Relaxed structures from a DFT study of an adlayer of CH3O on Mo(321)

They can include metastable forms and reference structures, such as a clean host or a free molecule. Learned potentials proposed many of the starting structures, and made any amorphous part.

A slab (C13H39Mo66O13), relaxed in rev-vdW-DF2 with the first 30 atoms held:
131
Lattice="9.9571 0 0 -1.9914 11.1768 0 0 0 27.5" pbc="T T F"
Mo 0 0 6
Mo 7.966 1.863 6
Mo 5.974 3.726 6
Mo 3.983 5.588 6
Mo 1.991 7.451 6
Mo 0 9.314 6
Mo 2.987 0.532 6.841
Mo 0.996 2.395 6.841
Mo 8.961 4.258 6.841
Mo 6.97 6.121 6.841
Mo 4.978 7.983 6.841
Mo 2.987 9.846 6.841
Mo 5.974 1.065 7.683
Mo 3.983 2.927 7.683
Mo 1.991 4.79 7.683
Mo 0 6.653 7.683
Mo 7.966 8.516 7.683
Mo 5.974 10.379 7.683
Mo 8.961 1.597 8.525
Mo 6.97 3.46 8.525
Mo 4.978 5.322 8.525
Mo 2.987 7.185 8.525
Mo 0.996 9.048 8.525
Mo -0.996 10.911 8.525
Mo 3.983 0.266 9.366
Mo 1.991 2.129 9.366
Mo 0 3.992 9.366
Mo 7.966 5.854 9.366
Mo 5.974 7.717 9.366
Mo 3.983 9.58 9.366
Mo 6.978 0.817 10.205
Mo 4.995 2.669 10.218
Mo 3.007 4.521 10.206
Mo 1.013 6.412 10.21
Mo -0.971 8.267 10.212
Mo 6.982 10.12 10.189
Mo 8.002 3.177 11.043
Mo 0.048 1.3 11.059
Mo 5.998 5.036 11.072
Mo 4.011 6.906 11.086
Mo 2.018 8.79 11.106
Mo 0.052 10.619 11.086
Mo 1.041 3.747 11.832
Mo -0.973 5.589 11.828
Mo 6.984 7.473 11.847
Mo 5.001 9.334 11.842
Mo 4.981 0.013 11.903
Mo 3.018 1.862 11.931
Mo 7.955 0.417 12.7
Mo 1.99 5.984 12.711
Mo 7.936 9.732 12.75
Mo 5.989 2.263 12.78
Mo 3.98 4.176 12.816
Mo 0.003 7.817 12.783
Mo 1.005 1.154 13.466
Mo 9.011 2.954 13.453
Mo 6.997 4.9 13.465
Mo 4.948 6.77 13.495
Mo 3.038 8.605 13.581
Mo 1.135 10.484 13.762
Mo 1.917 3.427 14.413
Mo -0.067 5.262 14.394
Mo 7.892 7.03 14.398
Mo 5.986 9.017 14.386
O -0.946 10.496 14.412
Mo 4.107 10.944 14.45
Mo 3.973 1.554 14.485
O 7.117 3.123 14.493
O 5.114 4.965 14.522
O 1.09 8.545 14.563
O 3.576 7.192 15.113
O 0.284 2.062 15.286
H 1.36 6.806 15.556
C -1.362 10.216 15.732
O 3.094 0.039 15.797
C 7.564 2.938 15.826
C 1.034 7.829 15.784
H 7.514 10.4 15.801
O 5.525 1.157 15.947
H 8.511 3.473 15.93
C 4.96 4.853 15.927
H -1.136 9.17 15.915
H 7.711 1.868 15.981
O 3.131 2.786 15.967
O 1.057 4.59 16.01
O 8.748 5.971 16.036
O 6.909 7.928 16.018
O 5.306 10.226 16.003
H 5.143 3.817 16.21
H 3.93 5.112 16.185
H 0.012 7.81 16.173
H 5.671 5.536 16.417
C 3.886 7.567 16.447
H -0.828 10.842 16.44
H 6.855 3.351 16.543
H 1.707 8.253 16.524
H 4.958 7.458 16.643
H 3.604 8.609 16.621
C 0.123 1.766 16.657
H 9.254 1.056 16.824
H 2.444 10.104 16.945
C 1.44 10.56 16.986
H 1.041 1.333 17.072
H -0.099 2.693 17.214
H 3.332 6.939 17.165
H 0.712 9.769 17.227
C 5.709 1.469 17.311
C 1.365 5.167 17.26
C 8.408 5.471 17.312
C 7.403 8.189 17.322
C 3.008 2.756 17.367
H 2.45 5.262 17.398
H 7.315 5.432 17.443
H 0.918 6.164 17.362
H 8.445 7.862 17.423
C 5.175 10.126 17.41
H 5.421 2.508 17.515
H 8.807 4.46 17.466
H 6.762 1.369 17.608
H 7.378 9.257 17.569
H 1.99 2.978 17.684
H 4.173 10.42 17.738
H 3.403 0.073 17.846
H 3.27 1.772 17.762
H 3.677 3.503 17.839
H 5.332 9.102 17.759
H 5.91 10.78 17.915
H 5.118 0.836 17.987
H 0.972 4.556 18.093
H 8.821 6.101 18.12
H 6.804 7.646 18.075

A slab (C13H39Mo66O13), relaxed in rev-vdW-DF2 with the first 30 atoms held:
131
Lattice="9.9571 0 0 -1.9914 11.1768 0 0 0 27.5" pbc="T T F"
Mo 0 0 6
Mo 7.966 1.863 6
Mo 5.974 3.726 6
Mo 3.983 5.588 6
Mo 1.991 7.451 6
Mo 0 9.314 6
Mo 2.987 0.532 6.841
Mo 0.996 2.395 6.841
Mo 8.961 4.258 6.841
Mo 6.97 6.121 6.841
Mo 4.978 7.983 6.841
Mo 2.987 9.846 6.841
Mo 5.974 1.065 7.683
Mo 3.983 2.927 7.683
Mo 1.991 4.79 7.683
Mo 0 6.653 7.683
Mo 7.966 8.516 7.683
Mo 5.974 10.379 7.683
Mo 8.961 1.597 8.525
Mo 6.97 3.46 8.525
Mo 4.978 5.322 8.525
Mo 2.987 7.185 8.525
Mo 0.996 9.048 8.525
Mo -0.996 10.911 8.525
Mo 3.983 0.266 9.366
Mo 1.991 2.129 9.366
Mo 0 3.992 9.366
Mo 7.966 5.854 9.366
Mo 5.974 7.717 9.366
Mo 3.983 9.58 9.366
Mo 6.983 0.818 10.212
Mo 4.994 2.667 10.224
Mo 3.01 4.522 10.202
Mo 1.008 6.414 10.203
Mo -0.974 8.269 10.206
Mo 6.981 10.116 10.194
Mo 0.056 1.31 11.079
Mo 8.007 3.172 11.063
Mo 6.006 5.038 11.068
Mo 4.003 6.9 11.072
Mo 2.013 8.796 11.076
Mo 0.045 10.616 11.091
Mo 1.042 3.746 11.822
Mo -0.976 5.595 11.816
Mo 5.003 9.34 11.845
Mo 4.98 0.01 11.912
Mo 3.033 1.856 11.919
Mo 6.968 7.475 11.864
Mo 7.961 0.389 12.712
Mo 1.988 6.016 12.68
Mo 5.988 2.26 12.778
Mo 3.973 4.16 12.821
Mo 0.004 7.818 12.776
Mo 7.942 9.736 12.755
Mo 0.992 1.172 13.482
Mo 9.033 3.004 13.505
Mo 6.998 4.891 13.47
Mo 4.959 6.736 13.473
Mo 3.038 8.6 13.557
Mo 1.136 10.475 13.755
Mo 2.007 3.465 14.394
Mo -0.045 5.226 14.391
Mo 7.891 7.037 14.402
Mo 5.89 8.971 14.399
O -0.923 10.492 14.416
Mo 3.945 1.54 14.502
O 7.129 3.108 14.498
O 5.105 4.952 14.53
O 1.105 8.523 14.547
Mo 4.079 10.997 14.452
O 9.557 1.545 15.05
O 4.149 7.708 15.273
H 1.546 6.776 15.473
C -1.325 10.14 15.726
O 3.117 -0.001 15.804
C 1.186 7.781 15.751
H -1.086 9.083 15.84
H 7.552 10.312 15.8
C 7.467 3.042 15.876
C 4.852 4.851 15.918
O 5.499 1.213 15.964
O 3.047 2.717 16.01
H 8.407 3.584 15.996
O 1.122 4.582 15.994
O 8.798 5.998 16.031
O 6.898 7.906 16.032
O 5.262 10.255 15.981
H 7.607 1.999 16.144
H 3.817 5.155 16.1
H 4.951 3.809 16.218
H 0.201 7.7 16.224
C 0.004 1.714 16.4
H 1.895 8.237 16.432
H 1.028 1.351 16.525
H 6.707 3.518 16.492
H 5.556 5.499 16.46
H -0.793 10.724 16.475
H -0.018 2.769 16.709
C 4.026 7.558 16.676
H 3.316 6.77 16.946
H 2.534 10.071 16.872
C 1.514 10.486 16.957
H 9.299 1.135 17.071
H 5.003 7.318 17.11
H 3.666 8.496 17.117
H 0.816 9.664 17.18
C 5.619 1.543 17.331
C 1.376 5.118 17.275
C 8.426 5.527 17.312
C 7.424 8.212 17.313
C 2.843 2.616 17.399
H 7.33 5.53 17.428
H 0.989 6.143 17.361
H 8.47 7.894 17.403
C 5.229 10.268 17.395
H 5.285 2.572 17.511
H 8.785 4.504 17.487
H 2.452 5.136 17.494
H 7.404 9.286 17.53
H 6.661 1.49 17.674
H 1.805 2.824 17.669
H 3.078 1.611 17.754
H 5.461 9.287 17.809
H 4.237 10.542 17.767
H 5.963 10.992 17.796
H 1.483 11.136 17.848
H 3.484 3.333 17.947
H 5.029 0.894 17.992
H 0.889 4.521 18.066
H 8.855 6.152 18.114
H 6.846 7.694 18.101

A slab (C13H39Mo66O13), relaxed in rev-vdW-DF2 with the first 30 atoms held:
131
Lattice="9.9571 0 0 -1.9914 11.1768 0 0 0 27.5" pbc="T T F"
Mo 0 0 6
Mo 7.966 1.863 6
Mo 5.974 3.726 6
Mo 3.983 5.588 6
Mo 1.991 7.451 6
Mo 0 9.314 6
Mo 2.987 0.532 6.841
Mo 0.996 2.395 6.841
Mo 8.961 4.258 6.841
Mo 6.97 6.121 6.841
Mo 4.978 7.983 6.841
Mo 2.987 9.846 6.841
Mo 5.974 1.065 7.683
Mo 3.983 2.927 7.683
Mo 1.991 4.79 7.683
Mo 0 6.653 7.683
Mo 7.966 8.516 7.683
Mo 5.974 10.379 7.683
Mo 8.961 1.597 8.525
Mo 6.97 3.46 8.525
Mo 4.978 5.322 8.525
Mo 2.987 7.185 8.525
Mo 0.996 9.048 8.525
Mo -0.996 10.911 8.525
Mo 3.983 0.266 9.366
Mo 1.991 2.129 9.366
Mo 0 3.992 9.366
Mo 7.966 5.854 9.366
Mo 5.974 7.717 9.366
Mo 3.983 9.58 9.366
Mo 6.98 0.818 10.205
Mo 4.995 2.666 10.218
Mo 3.005 4.518 10.207
Mo 1.01 6.411 10.207
Mo -0.973 8.265 10.204
Mo 6.979 10.116 10.194
Mo 8 3.178 11.045
Mo 0.051 1.305 11.058
Mo 5.999 5.038 11.073
Mo 4.004 6.905 11.075
Mo 2.014 8.791 11.081
Mo 0.048 10.614 11.087
Mo 1.037 3.742 11.83
Mo -0.974 5.594 11.828
Mo 5.003 9.337 11.844
Mo 4.985 0.013 11.911
Mo 3.02 1.858 11.933
Mo 6.971 7.48 11.864
Mo 7.968 0.41 12.715
Mo 1.994 5.997 12.716
Mo 5.992 2.271 12.779
Mo 3.974 4.178 12.819
Mo 0.01 7.819 12.782
Mo 7.945 9.749 12.755
Mo 9.015 2.955 13.448
Mo 1.01 1.144 13.464
Mo 7.013 4.906 13.474
Mo 4.965 6.74 13.479
Mo 3.048 8.602 13.554
Mo 1.159 10.477 13.76
Mo 1.907 3.423 14.412
Mo -0.057 5.28 14.396
Mo 7.888 7.059 14.406
Mo 5.884 8.983 14.4
O -0.913 10.485 14.416
Mo 3.962 1.558 14.495
O 7.132 3.131 14.502
O 5.113 4.948 14.512
Mo 4.107 11.015 14.455
O 1.117 8.529 14.551
O 0.268 2.059 15.256
O 4.181 7.72 15.27
H 1.56 6.788 15.491
C -1.296 10.133 15.728
O 3.137 0.013 15.797
C 7.582 2.96 15.837
C 1.208 7.799 15.761
H -1.051 9.079 15.849
H 7.579 10.289 15.813
H 8.536 3.486 15.93
C 4.952 4.75 15.901
O 5.527 1.224 15.963
H 7.72 1.891 16.008
O 3.066 2.736 15.986
O 1.046 4.583 16.015
O 8.797 6.046 16.038
O 6.903 7.926 16.04
O 5.301 10.283 15.994
H 5.125 3.695 16.114
H 3.918 4.986 16.17
H 0.228 7.728 16.247
H 5.661 5.395 16.438
H 1.927 8.261 16.429
H -0.759 10.728 16.46
C 0.109 1.698 16.612
H 6.88 3.389 16.551
H 9.253 0.966 16.736
C 4.04 7.467 16.656
H 3.333 6.656 16.847
H 2.549 10.089 16.876
H 1.034 1.263 17.004
C 1.535 10.518 16.961
H 5.015 7.201 17.085
H -0.133 2.594 17.212
H 3.665 8.365 17.163
H 0.832 9.704 17.203
C 5.705 1.524 17.33
C 1.339 5.133 17.28
C 8.411 5.526 17.294
C 7.434 8.221 17.321
C 2.955 2.699 17.385
H 8.778 4.502 17.434
H 7.314 5.517 17.396
H 0.944 6.154 17.375
H 8.479 7.898 17.406
C 5.216 10.207 17.405
H 5.408 2.559 17.544
H 2.421 5.166 17.463
H 7.417 9.293 17.549
H 6.757 1.432 17.629
H 1.94 2.928 17.712
H 3.507 0.011 17.836
H 3.21 1.708 17.77
H 5.43 9.2 17.762
H 4.214 10.466 17.762
H 3.634 3.435 17.859
H 5.941 10.898 17.876
H 5.119 0.881 18
H 0.887 4.537 18.094
H 8.821 6.128 18.124
H 6.856 7.699 18.107

A slab (C14H42Mo66O14), relaxed in rev-vdW-DF2 with the first 30 atoms held:
136
Lattice="9.9571 0 0 -1.9914 11.1768 0 0 0 27.5" pbc="T T F"
Mo 0 0 6
Mo 7.966 1.863 6
Mo 5.974 3.726 6
Mo 3.983 5.588 6
Mo 1.991 7.451 6
Mo 0 9.314 6
Mo 2.987 0.532 6.841
Mo 0.996 2.395 6.841
Mo 8.961 4.258 6.841
Mo 6.97 6.121 6.841
Mo 4.978 7.983 6.841
Mo 2.987 9.846 6.841
Mo 5.974 1.065 7.683
Mo 3.983 2.927 7.683
Mo 1.991 4.79 7.683
Mo 0 6.653 7.683
Mo 7.966 8.516 7.683
Mo 5.974 10.379 7.683
Mo 8.961 1.597 8.525
Mo 6.97 3.46 8.525
Mo 4.978 5.322 8.525
Mo 2.987 7.185 8.525
Mo 0.996 9.048 8.525
Mo -0.996 10.911 8.525
Mo 3.983 0.266 9.366
Mo 1.991 2.129 9.366
Mo 0 3.992 9.366
Mo 7.966 5.854 9.366
Mo 5.974 7.717 9.366
Mo 3.983 9.58 9.366
Mo 6.982 0.81 10.2
Mo 4.985 2.664 10.205
Mo 3.003 4.536 10.213
Mo 1.012 6.388 10.202
Mo -0.984 8.251 10.179
Mo 6.987 10.119 10.201
Mo 0.038 1.311 11.04
Mo 7.974 3.179 11.038
Mo 5.982 5.053 11.1
Mo 4.016 6.924 11.104
Mo 2.051 8.759 11.071
Mo 0.046 10.609 11.056
Mo -0.991 5.57 11.825
Mo 5.002 0.019 11.906
Mo 2.993 1.887 11.882
Mo 1.007 3.713 11.858
Mo 6.993 7.486 11.879
Mo 5.008 9.333 11.913
Mo 7.992 0.433 12.69
Mo 1.972 5.948 12.721
Mo -0.044 7.846 12.696
Mo 7.986 9.824 12.708
Mo 6.003 2.272 12.799
Mo 3.975 4.129 12.802
Mo 1.057 10.471 13.443
Mo 1.002 1.034 13.542
Mo 8.988 2.913 13.466
Mo 6.966 4.883 13.472
Mo 5.126 6.828 13.726
Mo 3.127 8.719 13.715
O 1.052 8.584 14.339
Mo 3.886 1.581 14.407
Mo 1.79 3.426 14.433
Mo -0.206 5.205 14.427
O 3.075 6.765 14.36
Mo 7.978 7.189 14.362
O 7.112 3.081 14.531
O 5.058 4.912 14.521
Mo 6.079 9.131 14.466
Mo 4.011 10.92 14.501
O 2.351 0.209 15.25
O 0.188 2.021 15.206
C 0.388 8.457 15.574
H -0.439 9.164 15.558
H 2.821 5.291 15.706
C 2.722 6.379 15.66
H -0.02 7.431 15.651
O 5.118 7.629 15.743
H 7.674 1.618 15.842
C 7.522 2.702 15.847
H 5.141 3.337 15.794
C 5.17 4.423 15.847
H 1.679 6.64 15.804
O 3.03 9.442 15.835
O 7.589 8.514 15.943
O 5.621 10.601 15.908
O 5.214 1.073 15.966
O 2.953 2.742 16.016
O 8.418 5.757 16.018
H 8.449 3.237 16.063
O 0.779 4.493 16.126
H 9.654 0.352 16.298
H 6.114 4.776 16.257
H 3.348 6.88 16.388
H 1.055 8.625 16.411
C 0.05 1.378 16.464
H 4.346 4.778 16.462
H 6.787 2.978 16.598
C 0.583 11.036 16.616
H 1.506 10.468 16.66
H 6.516 6.62 16.873
H 1.007 1.373 16.976
C 5.549 7.101 16.969
H -0.25 10.465 17.031
H 9.3 1.921 17.109
H 2.691 0.757 17.212
C 3.087 9.042 17.184
C 5.353 1.364 17.334
C 1.024 5.179 17.35
H -0.876 8.152 17.349
C 8.087 8.618 17.255
C 5.656 10.525 17.32
C 2.804 2.949 17.403
C 8.224 5.336 17.356
H 0.514 6.153 17.369
H 4.825 6.376 17.383
H 2.355 8.247 17.426
H 5.069 2.403 17.543
H 2.09 5.367 17.529
H 4.059 8.664 17.49
H 8.787 4.418 17.558
H 7.17 5.099 17.571
H 8.177 9.671 17.56
H 8.256 0.171 17.738
H 6.392 1.261 17.659
H 1.747 3.054 17.663
H 3.341 3.855 17.743
H 5.635 7.889 17.729
H 6.103 9.589 17.653
H 4.668 10.589 17.77
H 2.836 9.886 17.854
H 4.731 0.706 17.967
H 3.199 2.123 18.003
H 7.454 8.114 18.003
H 8.534 6.102 18.089
H 0.66 4.595 18.21

A slab (C14H42Mo66O14), relaxed in rev-vdW-DF2 with the first 30 atoms held:
136
Lattice="9.9571 0 0 -1.9914 11.1768 0 0 0 27.5" pbc="T T F"
Mo 0 0 6
Mo 7.966 1.863 6
Mo 5.974 3.726 6
Mo 3.983 5.588 6
Mo 1.991 7.451 6
Mo 0 9.314 6
Mo 2.987 0.532 6.841
Mo 0.996 2.395 6.841
Mo 8.961 4.258 6.841
Mo 6.97 6.121 6.841
Mo 4.978 7.983 6.841
Mo 2.987 9.846 6.841
Mo 5.974 1.065 7.683
Mo 3.983 2.927 7.683
Mo 1.991 4.79 7.683
Mo 0 6.653 7.683
Mo 7.966 8.516 7.683
Mo 5.974 10.379 7.683
Mo 8.961 1.597 8.525
Mo 6.97 3.46 8.525
Mo 4.978 5.322 8.525
Mo 2.987 7.185 8.525
Mo 0.996 9.048 8.525
Mo -0.996 10.911 8.525
Mo 3.983 0.266 9.366
Mo 1.991 2.129 9.366
Mo 0 3.992 9.366
Mo 7.966 5.854 9.366
Mo 5.974 7.717 9.366
Mo 3.983 9.58 9.366
Mo 6.994 0.807 10.216
Mo 4.992 2.662 10.218
Mo 3.011 4.541 10.207
Mo 1.01 6.392 10.189
Mo -0.988 8.254 10.168
Mo 6.978 10.125 10.214
Mo 0.055 10.603 11.05
Mo 0.049 1.312 11.05
Mo 7.985 3.16 11.07
Mo 5.983 5.049 11.099
Mo 4.008 6.913 11.105
Mo 2.049 8.762 11.073
Mo 1.029 3.721 11.837
Mo -0.996 5.586 11.803
Mo 5.021 0.014 11.929
Mo 3.045 1.879 11.857
Mo 6.97 7.467 11.877
Mo 4.998 9.34 11.932
Mo 1.961 5.947 12.698
Mo -0.063 7.835 12.67
Mo 7.988 9.743 12.681
Mo 8.034 0.393 12.805
Mo 6.02 2.256 12.811
Mo 3.984 4.104 12.8
Mo 1.045 1.069 13.447
Mo 9.004 3.01 13.48
Mo 6.937 4.887 13.486
Mo 1.02 10.455 13.461
Mo 5.081 6.813 13.739
Mo 3.093 8.7 13.711
O 1.012 8.548 14.314
Mo 3.852 1.513 14.438
Mo 1.873 3.447 14.424
Mo -0.181 5.134 14.411
O 3.022 6.753 14.369
Mo 7.952 7.151 14.365
O 5.024 4.897 14.549
Mo 6.049 9.078 14.474
Mo 3.952 10.895 14.538
O 9.195 1.226 14.583
O 7.145 3.106 14.572
O 2.406 0.118 15.361
C 0.342 8.424 15.543
H -0.491 9.126 15.518
H -0.054 7.396 15.639
H 2.836 5.3 15.748
C 2.647 6.371 15.665
H 5.168 3.284 15.763
H 1.578 6.541 15.763
O 5.035 7.612 15.765
O 2.905 9.472 15.815
C 9.712 0.932 15.885
C 7.526 2.753 15.904
C 5.118 4.367 15.859
O 7.533 8.468 15.95
O 5.527 10.512 15.946
H -1.969 11.046 15.909
O 5.191 1.062 16.045
H 0.632 1.573 16.047
H 7.433 1.671 15.971
O 2.919 2.68 16.002
O 8.473 5.75 16.006
H 8.559 3.08 16.081
O 0.786 4.316 16.111
H 6.015 4.771 16.324
H 3.195 6.939 16.41
H 1.015 8.611 16.369
H 4.249 4.632 16.461
H 6.892 3.226 16.649
H 8.99 1.146 16.673
C 0.428 11.065 16.758
H 6.436 6.596 16.884
C 5.45 7.045 16.977
H 0.135 10.055 17.038
H 3.425 0.057 17.145
C 2.98 9.12 17.172
H 1.714 0.563 17.261
C 1.055 4.99 17.34
C 8.256 5.36 17.348
H 4.737 6.285 17.342
C 8.033 8.594 17.26
C 5.425 1.429 17.383
C 2.735 2.711 17.402
H 0.572 5.976 17.37
H -0.938 8.112 17.357
C 5.603 10.415 17.352
H 2.126 5.151 17.512
H 2.207 8.38 17.466
H 3.936 8.682 17.459
H 8.142 9.652 17.542
H 6.485 1.358 17.647
H 5.125 2.47 17.57
H 1.665 2.719 17.647
H 8.765 4.414 17.563
H 7.191 5.189 17.566
H 5.906 9.418 17.666
H 3.209 3.606 17.844
H 5.5 7.796 17.78
H 2.802 9.999 17.813
H 4.657 10.639 17.84
H 6.356 11.118 17.76
H 3.179 1.846 17.889
H 7.39 8.113 18.015
H 4.873 0.792 18.101
H 8.609 6.116 18.071
H 0.681 4.405 18.194

A slab (C14H42Mo66O14), relaxed in rev-vdW-DF2 with the first 30 atoms held:
136
Lattice="9.9571 0 0 -1.9914 11.1768 0 0 0 27.5" pbc="T T F"
Mo 0 0 6
Mo 7.966 1.863 6
Mo 5.974 3.726 6
Mo 3.983 5.588 6
Mo 1.991 7.451 6
Mo 0 9.314 6
Mo 2.987 0.532 6.841
Mo 0.996 2.395 6.841
Mo 8.961 4.258 6.841
Mo 6.97 6.121 6.841
Mo 4.978 7.983 6.841
Mo 2.987 9.846 6.841
Mo 5.974 1.065 7.683
Mo 3.983 2.927 7.683
Mo 1.991 4.79 7.683
Mo 0 6.653 7.683
Mo 7.966 8.516 7.683
Mo 5.974 10.379 7.683
Mo 8.961 1.597 8.525
Mo 6.97 3.46 8.525
Mo 4.978 5.322 8.525
Mo 2.987 7.185 8.525
Mo 0.996 9.048 8.525
Mo -0.996 10.911 8.525
Mo 3.983 0.266 9.366
Mo 1.991 2.129 9.366
Mo 0 3.992 9.366
Mo 7.966 5.854 9.366
Mo 5.974 7.717 9.366
Mo 3.983 9.58 9.366
Mo 6.984 0.811 10.2
Mo 4.984 2.661 10.202
Mo 3.004 4.538 10.206
Mo 1.009 6.39 10.2
Mo -0.982 8.255 10.183
Mo 6.989 10.123 10.203
Mo 0.043 1.321 11.055
Mo 7.983 3.171 11.051
Mo 5.991 5.049 11.084
Mo 4.018 6.921 11.097
Mo 2.044 8.763 11.073
Mo 0.04 10.62 11.08
Mo -0.99 5.567 11.828
Mo 5.001 0.01 11.9
Mo 3.006 1.879 11.875
Mo 1.007 3.704 11.864
Mo 7.002 7.483 11.868
Mo 5.011 9.338 11.903
Mo 8.001 0.426 12.686
Mo 1.95 5.957 12.687
Mo -0.051 7.855 12.719
Mo 7.99 9.817 12.714
Mo 6.014 2.271 12.796
Mo 3.982 4.115 12.77
Mo 9.009 2.912 13.543
Mo 6.969 4.869 13.454
Mo 1.046 10.477 13.459
Mo 0.97 1.07 13.628
Mo 5.124 6.817 13.674
Mo 3.102 8.704 13.687
O 3.068 6.751 14.327
Mo 3.965 1.575 14.397
Mo 1.906 3.509 14.383
Mo -0.206 5.162 14.427
Mo 7.971 7.169 14.382
O 1.043 8.591 14.369
Mo 6.072 9.079 14.44
O 7.08 3.062 14.533
O 5.065 4.931 14.486
Mo 3.985 10.912 14.476
O 2.312 0.302 15.222
O -0.28 1.576 15.244
C 2.748 6.342 15.628
C 0.445 8.444 15.64
H 2.882 5.258 15.674
H 0.041 7.419 15.714
O 5.12 7.603 15.721
H -0.385 9.144 15.674
H 1.707 6.585 15.813
O 2.982 9.46 15.783
H 7.627 1.639 15.879
C 7.364 2.694 15.882
O 3.116 2.842 15.934
C 5.269 4.622 15.854
O 5.441 10.382 15.924
O 5.216 0.991 16.008
H 5.109 3.556 15.974
O 7.625 8.473 15.987
O 0.861 4.474 16.053
H 6.287 4.911 16.108
O 8.49 5.779 16.05
H 8.204 3.308 16.197
H 3.394 6.841 16.336
H 1.154 8.604 16.45
H 1.168 2.323 16.524
H 6.527 2.868 16.548
H 4.574 5.17 16.48
C 0.185 1.871 16.552
H 7.315 10.741 16.623
C 0.422 11.159 16.606
H 1.316 10.556 16.742
H -0.458 10.607 16.946
C 5.487 7.288 17.035
C 6.28 10.782 16.968
H 9.468 2.559 17.081
H 6.4 6.698 17.084
C 3.165 9.126 17.135
H 2.493 0.895 17.198
H 0.246 0.964 17.159
H 8.054 0.626 17.31
C 3.228 3.05 17.33
C 1.078 5.04 17.334
C 8.14 8.471 17.301
C 5.414 0.875 17.398
C 8.245 5.343 17.376
H 0.523 5.98 17.449
H -0.878 7.901 17.361
H 2.96 8.069 17.354
H 2.133 5.272 17.517
H 4.177 9.347 17.487
H 6.14 0.094 17.615
H 3.539 4.075 17.569
H 8.784 4.413 17.592
H 7.181 5.127 17.558
H 4.691 6.719 17.564
H 5.633 8.205 17.617
H -1.603 9.488 17.659
H 5.808 1.815 17.834
H 3.972 2.388 17.763
H 2.274 2.865 17.847
H 2.464 9.694 17.78
H 6.162 10.113 17.843
H 4.491 0.615 17.938
H 7.458 8.024 18.039
H 0.756 4.343 18.126
H 8.552 6.088 18.129

A slab (C14H42Mo66O14), relaxed in rev-vdW-DF2 with the first 30 atoms held:
136
Lattice="9.9571 0 0 -1.9914 11.1768 0 0 0 27.5" pbc="T T F"
Mo 0 0 6
Mo 7.966 1.863 6
Mo 5.974 3.726 6
Mo 3.983 5.588 6
Mo 1.991 7.451 6
Mo 0 9.314 6
Mo 2.987 0.532 6.841
Mo 0.996 2.395 6.841
Mo 8.961 4.258 6.841
Mo 6.97 6.121 6.841
Mo 4.978 7.983 6.841
Mo 2.987 9.846 6.841
Mo 5.974 1.065 7.683
Mo 3.983 2.927 7.683
Mo 1.991 4.79 7.683
Mo 0 6.653 7.683
Mo 7.966 8.516 7.683
Mo 5.974 10.379 7.683
Mo 8.961 1.597 8.525
Mo 6.97 3.46 8.525
Mo 4.978 5.322 8.525
Mo 2.987 7.185 8.525
Mo 0.996 9.048 8.525
Mo -0.996 10.911 8.525
Mo 3.983 0.266 9.366
Mo 1.991 2.129 9.366
Mo 0 3.992 9.366
Mo 7.966 5.854 9.366
Mo 5.974 7.717 9.366
Mo 3.983 9.58 9.366
Mo 6.983 0.81 10.2
Mo 4.986 2.664 10.205
Mo 3.004 4.536 10.213
Mo 1.013 6.388 10.202
Mo -0.983 8.251 10.179
Mo 6.988 10.119 10.201
Mo 0.04 1.31 11.04
Mo 7.975 3.179 11.037
Mo 5.983 5.052 11.1
Mo 4.018 6.923 11.105
Mo 2.052 8.759 11.071
Mo 0.048 10.608 11.056
Mo -0.989 5.569 11.825
Mo 5.004 0.018 11.906
Mo 2.995 1.886 11.882
Mo 1.009 3.713 11.857
Mo 6.995 7.485 11.879
Mo 5.01 9.332 11.913
Mo 7.995 0.432 12.69
Mo 1.974 5.948 12.722
Mo -0.042 7.846 12.696
Mo 7.988 9.823 12.709
Mo 6.005 2.272 12.798
Mo 3.978 4.129 12.802
Mo 1.06 10.471 13.444
Mo 1.005 1.033 13.541
Mo 8.991 2.913 13.465
Mo 6.968 4.882 13.47
Mo 5.129 6.826 13.726
Mo 3.13 8.717 13.714
O 1.057 8.584 14.338
Mo 3.89 1.58 14.407
Mo 1.794 3.425 14.432
Mo -0.203 5.205 14.427
O 3.078 6.764 14.36
Mo 7.981 7.187 14.363
O 7.115 3.079 14.529
O 5.061 4.911 14.521
Mo 6.084 9.13 14.466
Mo 4.015 10.919 14.5
O 0.194 2.021 15.206
O 2.357 0.21 15.252
C 0.396 8.456 15.574
H -0.432 9.161 15.56
H 2.831 5.289 15.707
C 2.728 6.376 15.661
H -0.011 7.429 15.652
O 5.122 7.628 15.742
H 7.683 1.615 15.837
C 7.527 2.698 15.844
H 5.144 3.339 15.798
C 5.178 4.425 15.848
H 1.683 6.633 15.805
O 3.035 9.442 15.833
O 7.597 8.51 15.945
O 5.627 10.599 15.908
O 5.22 1.071 15.966
O 2.961 2.744 16.013
O 8.426 5.757 16.021
H 8.453 3.236 16.059
O 0.785 4.491 16.125
H 9.675 0.354 16.306
H 6.126 4.775 16.252
H 3.351 6.882 16.388
H 1.065 8.624 16.41
C 0.061 1.383 16.467
H 4.36 4.786 16.466
H 6.792 2.971 16.596
C 0.587 11.036 16.618
H 1.509 10.467 16.664
H 6.517 6.614 16.873
H 1.017 1.389 16.98
C 5.553 7.102 16.969
H -0.248 10.466 17.031
H 9.304 1.923 17.108
H 2.693 0.757 17.215
C 3.097 9.046 17.183
C 5.365 1.357 17.334
C 1.031 5.174 17.35
H -0.867 8.126 17.344
C 8.101 8.602 17.256
C 5.675 10.523 17.32
C 2.822 2.95 17.401
C 8.231 5.33 17.357
H 0.522 6.148 17.372
H 4.825 6.383 17.389
H 2.365 8.251 17.428
H 5.091 2.398 17.547
H 2.097 5.36 17.529
H 4.07 8.667 17.486
H 8.792 4.41 17.555
H 7.176 5.095 17.571
H 6.136 9.593 17.648
H 8.201 9.653 17.567
H 8.268 0.177 17.733
H 6.404 1.244 17.655
H 1.767 3.057 17.669
H 3.362 3.855 17.738
H 5.647 7.893 17.726
H 4.69 10.574 17.779
H 2.849 9.89 17.852
H 4.739 0.702 17.967
H 3.219 2.123 17.997
H 7.465 8.101 18.005
H 8.542 6.092 18.093
H 0.667 4.588 18.209
